Relaxed structures: F-43m GaP(111)B on P-3m1 SrMg2As2(0001)

4 cells of GaP(111)B on 3 of SrMg2As2(0001), with [1-10] along [1-100]; the film is strained by −0.8% and −0.8% in the plane and +0.4% along its normal. The learned potential PET-MAD placed the film on the substrate, for up to three pairs of terminations. DFT then relaxed up to 6 Å on each side of the interface, with the rest of the substrate held and the rest of the film rigid, and the same atoms of each slab alone.

The interface (18 As, 32 Ga, 18 Mg, 32 P and 9 Sr atoms), relaxed in r2SCAN+rVV10:
109
Lattice="0 7.6245 0 -6.603 -3.8122 0 0 0 60.48" pbc="T T F"
Mg -4.406 -2.538 7.679
Mg -2.205 1.274 7.679
Mg -0.004 5.087 7.679
As -2.204 -1.269 8.265
As -4.405 2.544 8.265
As -0.003 2.544 8.265
Sr -6.602 -3.808 10.276
Sr -4.401 0.004 10.276
Sr -2.2 3.816 10.276
As -4.402 -2.542 12.194
As -2.201 1.271 12.194
As 0 5.083 12.194
Mg -2.201 -1.271 13.001
Mg -4.402 2.541 13.001
Mg 0 2.542 13.001
Mg -4.402 -2.542 14.9
Mg -2.201 1.271 14.9
Mg 0 5.083 14.9
As -2.201 -1.271 15.706
As -4.402 2.541 15.706
As 0 2.542 15.706
Sr -4.402 0 17.645
Sr 0 0 17.645
Sr -2.201 3.812 17.645
As -4.402 -2.542 19.583
As -2.201 1.271 19.583
As 0 5.083 19.583
Mg -2.201 -1.271 20.39
Mg -4.402 2.541 20.39
Mg 0 2.542 20.39
Mg -4.402 -2.542 22.288
Mg -2.201 1.271 22.288
Mg 0 5.083 22.288
As -6.58 -1.284 23.092
As -2.201 -1.244 23.091
As -4.426 2.528 23.091
Sr -2.203 3.812 24.867
Sr -4.404 0 25.113
Sr -0.002 -0.001 25.115
As -2.206 1.528 26.998
As -4.183 4.955 26.997
As -0.227 4.952 26.998
Mg -6.224 -1.483 28.175
Mg -2.212 -0.833 28.176
Mg -4.782 2.315 28.177
Ga -2.207 3.812 28.207
P -5.575 -1.853 30.555
P -2.227 -0.079 30.555
P -5.436 1.934 30.555
P -2.212 3.813 30.56
Ga -4.413 0.001 31.407
Ga -1.138 1.839 31.378
Ga -4.458 3.87 31.379
Ga -1.039 5.73 31.379
P -1.148 1.899 33.731
P -4.404 3.848 33.731
P -1.088 5.694 33.731
P -4.414 0.001 33.751
Ga -3.292 -1.89 34.535
Ga -0.012 0.001 34.521
Ga -3.338 1.918 34.535
Ga -0.01 3.787 34.535
P -3.313 -1.905 36.883
P -0.012 0.001 36.883
P -3.313 1.907 36.883
P -0.012 3.813 36.883
Ga -5.514 -1.905 37.681
Ga -2.212 0.001 37.681
Ga -5.514 1.907 37.681
Ga -2.212 3.814 37.681
P -5.514 -1.905 40.035
P -2.213 0.001 40.035
P -5.514 1.907 40.035
P -2.213 3.814 40.035
Ga -4.413 0.001 40.832
Ga -1.112 1.907 40.832
Ga -4.413 3.814 40.832
Ga -1.112 5.72 40.832
P -4.414 0.001 43.186
P -1.112 1.907 43.186
P -4.414 3.814 43.186
P -1.112 5.72 43.186
Ga -3.313 -1.905 43.983
Ga -0.011 0.001 43.983
Ga -3.313 1.907 43.983
Ga -0.011 3.813 43.983
P -3.313 -1.905 46.337
P -0.012 0.001 46.337
P -3.313 1.907 46.337
P -0.012 3.813 46.337
Ga -5.514 -1.905 47.135
Ga -2.212 0.001 47.135
Ga -5.514 1.907 47.135
Ga -2.212 3.814 47.135
P -5.519 -1.912 49.476
P -2.205 0.001 49.475
P -5.52 1.913 49.475
P -2.214 3.812 49.491
Ga -4.414 0.001 50.225
Ga -1.108 1.898 50.314
Ga -4.425 3.812 50.313
Ga -1.108 5.726 50.311
P -4.417 -0.004 52.635
P -0.988 1.679 52.705
P -4.675 3.809 52.704
P -0.986 5.939 52.701
Ga -3.238 2.04 52.808
Ga -0.172 3.809 52.809
Ga -3.236 5.577 52.81

The strained slab of F-43m GaP(111)B alone (32 Ga and 32 P atoms), relaxed in r2SCAN+rVV10:
64
Lattice="0 7.6245 0 -6.603 -3.8122 0 0 0 38.4" pbc="T T F"
Ga -3.318 -1.904 7.508
P -5.519 1.91 8.457
P -5.396 -1.903 8.69
P -2.278 -0.103 8.688
P -2.277 3.921 8.691
Ga -1.116 1.91 9.116
Ga -4.495 0.138 9.55
Ga -4.495 3.681 9.55
Ga -0.961 5.722 9.55
P -1.117 1.909 11.628
P -4.422 0.008 11.874
P -4.422 3.808 11.875
P -1.11 5.721 11.875
Ga -3.318 -1.904 12.614
Ga -0.034 0.033 12.601
Ga -3.283 1.908 12.6
Ga -0.034 3.784 12.6
P -3.32 -1.906 14.96
P -0.018 0.001 14.96
P -3.32 1.907 14.96
P -0.018 3.813 14.96
Ga -5.52 -1.906 15.757
Ga -2.218 0 15.757
Ga -5.52 1.907 15.757
Ga -2.218 3.813 15.757
P -5.521 -1.906 18.111
P -2.219 0.001 18.111
P -5.521 1.907 18.111
P -2.219 3.813 18.111
Ga -4.419 0 18.909
Ga -1.118 1.907 18.909
Ga -4.419 3.813 18.909
Ga -1.118 5.719 18.909
P -4.42 0 21.262
P -1.119 1.907 21.262
P -4.42 3.813 21.262
P -1.119 5.719 21.262
Ga -3.319 -1.906 22.06
Ga -0.018 0 22.06
Ga -3.319 1.907 22.06
Ga -0.018 3.813 22.06
P -3.32 -1.906 24.413
P -0.018 0.001 24.413
P -3.32 1.907 24.413
P -0.018 3.813 24.413
Ga -5.52 -1.906 25.211
Ga -2.218 0 25.211
Ga -5.52 1.907 25.211
Ga -2.218 3.813 25.211
P -5.526 -1.913 27.553
P -2.212 0 27.551
P -5.526 1.913 27.552
P -2.22 3.812 27.568
Ga -4.42 0 28.302
Ga -1.115 1.897 28.39
Ga -4.431 3.811 28.389
Ga -1.114 5.726 28.388
P -4.423 -0.005 30.711
P -0.994 1.678 30.781
P -4.681 3.808 30.78
P -0.992 5.938 30.777
Ga -3.244 2.039 30.885
Ga -0.178 3.808 30.886
Ga -3.242 5.577 30.886

The interface (18 As, 32 Ga, 18 Mg, 32 P and 9 Sr atoms), relaxed in r2SCAN+rVV10:
109
Lattice="0 7.6245 0 -6.603 -3.8122 0 0 0 60.48" pbc="T T F"
Mg -4.406 -2.538 6.742
Mg -2.205 1.274 6.742
Mg -0.004 5.087 6.742
As -2.204 -1.269 7.328
As -4.405 2.544 7.328
As -0.003 2.544 7.328
Sr -6.602 -3.808 9.339
Sr -4.401 0.004 9.339
Sr -2.2 3.816 9.339
As -4.402 -2.542 11.258
As -2.201 1.271 11.258
As 0 5.083 11.258
Mg -2.201 -1.271 12.064
Mg -4.402 2.541 12.064
Mg 0 2.542 12.064
Mg -4.402 -2.542 13.963
Mg -2.201 1.271 13.963
Mg 0 5.083 13.963
As -2.201 -1.271 14.769
As -4.402 2.541 14.769
As 0 2.542 14.769
Sr -4.402 0 16.708
Sr 0 0 16.708
Sr -2.201 3.812 16.708
As -4.402 -2.542 18.646
As -2.201 1.271 18.646
As 0 5.083 18.646
Mg -2.201 -1.271 19.453
Mg -4.402 2.541 19.453
Mg 0 2.542 19.453
Mg -4.402 -2.542 21.351
Mg -2.201 1.271 21.351
Mg 0 5.083 21.351
As -6.589 -1.28 22.159
As -4.402 2.564 22.153
As -2.214 6.344 22.162
Sr -0.045 -0.021 24.099
Sr -4.404 0.067 24.074
Sr -2.144 3.782 24.084
As -2.237 1.263 25.846
As -6.559 1.277 25.853
As -4.431 -2.548 26.813
Mg -0.251 2.685 26.877
Mg -1.978 6.457 26.863
Mg -4.386 2.279 27.007
P -1.189 3.068 29.195
P -4.511 4.996 29.163
P -1.175 6.913 29.219
Ga -3.503 2.847 29.86
Ga -0.12 1.212 30.08
Ga -3.268 -0.924 30.155
Ga -0.42 4.96 30.192
P -3.4 3.06 32.296
P -0.082 1.139 32.424
P -3.413 -0.745 32.46
P -0.074 4.976 32.473
Ga -5.616 -0.772 33.232
Ga -2.297 1.192 33.204
Ga -5.55 3.075 33.223
Ga -2.311 4.932 33.214
P -5.59 -0.745 35.572
P -2.289 1.161 35.572
P -5.59 3.067 35.572
P -2.289 4.973 35.572
Ga -4.489 1.161 36.37
Ga -1.187 3.067 36.37
Ga -4.489 4.973 36.37
Ga -1.187 6.879 36.37
P -4.489 1.161 38.724
P -1.188 3.067 38.724
P -4.489 4.973 38.724
P -1.188 6.879 38.724
Ga -3.388 -0.745 39.521
Ga -0.087 1.161 39.521
Ga -3.388 3.067 39.521
Ga -0.087 4.973 39.521
P -3.389 -0.745 41.875
P -0.088 1.161 41.875
P -3.389 3.067 41.875
P -0.088 4.973 41.875
Ga -5.589 -0.745 42.673
Ga -2.288 1.161 42.673
Ga -5.589 3.067 42.673
Ga -2.288 4.973 42.673
P -5.59 -0.745 45.026
P -2.289 1.161 45.026
P -5.59 3.067 45.026
P -2.289 4.973 45.026
Ga -4.489 1.161 45.824
Ga -1.187 3.067 45.824
Ga -4.489 4.973 45.824
Ga -1.187 6.879 45.824
P -1.189 6.875 48.14
P -4.458 1.214 48.187
P -1.257 3.063 48.188
P -4.458 4.916 48.188
Ga -3.405 -0.746 48.855
Ga -0.082 1.171 48.856
Ga -0.08 4.954 48.852
Ga -3.391 3.065 49.272
P -3.365 -0.748 51.191
P -0.105 1.141 51.19
P -0.106 4.989 51.188
Ga -5.59 -0.746 51.498
P -3.397 3.063 51.826
Ga -2.171 0.951 52.303
Ga -5.838 3.066 52.294
Ga -2.171 5.179 52.301
P -1.189 6.879 53.83

The strained slab of F-43m GaP(111)B alone (32 Ga and 32 P atoms), relaxed in r2SCAN+rVV10:
64
Lattice="0 7.6245 0 -6.603 -3.8122 0 0 0 38.4" pbc="T T F"
P -1.161 3.002 6.858
P -4.573 4.972 6.858
P -1.16 6.943 6.858
Ga -3.167 -1.147 7.862
Ga -0.097 1.16 7.883
Ga -3.167 3.467 7.862
Ga -0.56 4.972 7.861
P -3.418 -0.715 10.163
P -0.098 1.16 10.216
P -3.417 3.034 10.164
P -0.061 4.972 10.163
Ga -5.608 -0.76 10.977
Ga -2.282 1.16 10.977
Ga -5.608 3.08 10.977
Ga -2.299 4.972 10.952
P -5.601 -0.747 13.326
P -2.3 1.159 13.326
P -5.601 3.065 13.326
P -2.3 4.971 13.326
Ga -4.5 1.159 14.123
Ga -1.199 3.065 14.123
Ga -4.5 4.971 14.123
Ga -1.199 6.877 14.123
P -4.501 1.159 16.477
P -1.199 3.065 16.477
P -4.501 4.971 16.477
P -1.199 6.877 16.477
Ga -3.4 -0.748 17.275
Ga -0.098 1.159 17.275
Ga -3.4 3.065 17.275
Ga -0.098 4.971 17.275
P -3.4 -0.747 19.628
P -0.099 1.159 19.628
P -3.4 3.065 19.628
P -0.099 4.971 19.628
Ga -5.601 -0.748 20.426
Ga -2.299 1.159 20.426
Ga -5.601 3.065 20.426
Ga -2.299 4.971 20.426
P -5.601 -0.747 22.78
P -2.3 1.159 22.78
P -5.601 3.065 22.78
P -2.3 4.971 22.78
Ga -4.5 1.159 23.577
Ga -1.199 3.065 23.577
Ga -4.5 4.971 23.577
Ga -1.199 6.877 23.577
P -4.47 1.212 25.941
P -1.268 3.061 25.941
P -4.469 4.913 25.942
P -1.201 6.873 25.893
Ga -3.416 -0.748 26.609
Ga -0.093 1.169 26.61
Ga -0.091 4.952 26.606
Ga -3.402 3.063 27.026
P -3.376 -0.75 28.944
P -0.116 1.139 28.943
P -0.117 4.987 28.941
Ga -5.601 -0.749 29.252
P -3.408 3.061 29.58
Ga -5.849 3.063 30.048
Ga -2.183 0.949 30.056
Ga -2.183 5.176 30.055
P -1.201 6.877 31.583
